Relaxed point defects in CaPd3 (Pm-3m)

Each is one defect in a periodic cell, named by the atoms that it adds and removes. Nearby atoms may have rearranged, and its site needn't be the most stable one. Unless it was free, the lattice is the bulk crystal's, which may come from another functional.

One interstitial B atom (BCa4Pd12), relaxed in r2SCAN with the lattice free:
17
Lattice="-4.1218 -4.1218 -4.1218 -4.1218 -4.1218 4.1218 -4.1218 4.1218 4.1218" pbc="T T T"
Pd -6.145 -4.089 -2.019
Pd -4.151 -2.028 -2.019
Ca -8.206 -4.089 0.042
Pd -6.145 -2.028 0.042
Ca -8.206 0.033 0.042
Ca -4.085 0.033 0.042
Pd -10.267 -4.089 2.103
Pd -6.145 -4.022 2.103
Pd -8.206 -2.028 2.103
Pd -4.085 -2.028 2.103
Pd -6.145 -0.033 2.103
B -6.145 2.094 2.103
Pd -4.018 2.094 2.103
Pd -10.267 -2.028 4.098
Pd -6.145 -2.028 4.164
Ca -8.206 0.033 4.164
Pd -6.145 2.094 4.23
